Relaxed point defects in NiAs2 (Pnnm)

Each is one defect in a periodic cell, named by the atoms that it adds and removes. Nearby atoms may have rearranged, and its site needn't be the most stable one. Unless it was free, the lattice is the bulk crystal's, which may come from another functional.

One interstitial H atom (As24HNi12), relaxed in r2SCAN with the lattice free:
37
Lattice="-4.756 -5.7676 3.5878 0.0082 11.5453 -7.1482 -9.4808 -11.5647 -3.5949" pbc="T T T"
H -8.233 -0.51 -7.637
Ni -9.474 -5.735 -7.186
As -8.518 -3.582 -7.184
As -10.51 -2.098 -7.13
As -5.745 3.667 -7.136
As -12.687 -6.536 -5.615
As -10.836 -4.949 -5.395
Ni -7.139 -2.851 -5.366
As -6.164 0.788 -5.37
As -3.373 5.068 -5.362
As -1.415 6.572 -5.365
As -8.124 -0.711 -5.293
Ni -9.511 -11.516 -3.591
As -8.538 -9.366 -3.593
As -10.489 -7.883 -3.58
Ni -9.512 -5.74 -3.58
As -8.538 -3.598 -3.571
As -5.752 -2.088 -3.567
Ni -4.774 0.043 -3.571
As -3.798 2.168 -3.581
As -5.757 3.677 -3.553
Ni -11.89 -14.399 -1.793
As -12.852 -12.253 -1.789
As -10.895 -10.759 -1.776
Ni -7.15 -8.635 -1.785
As -8.139 -6.495 -1.779
Ni -7.154 -2.839 -1.777
As -3.366 -0.708 -1.786
As -1.409 0.779 -1.783
Ni -2.359 2.904 -1.813
As -6.203 -4.977 -1.738
As -8.566 -9.346 0.031
Ni -4.78 -5.732 0.02
As -3.776 -3.603 0.007
As -5.711 -2.096 -0.021
Ni -9.59 -11.473 0.102
Ni -7.149 -8.615 1.803
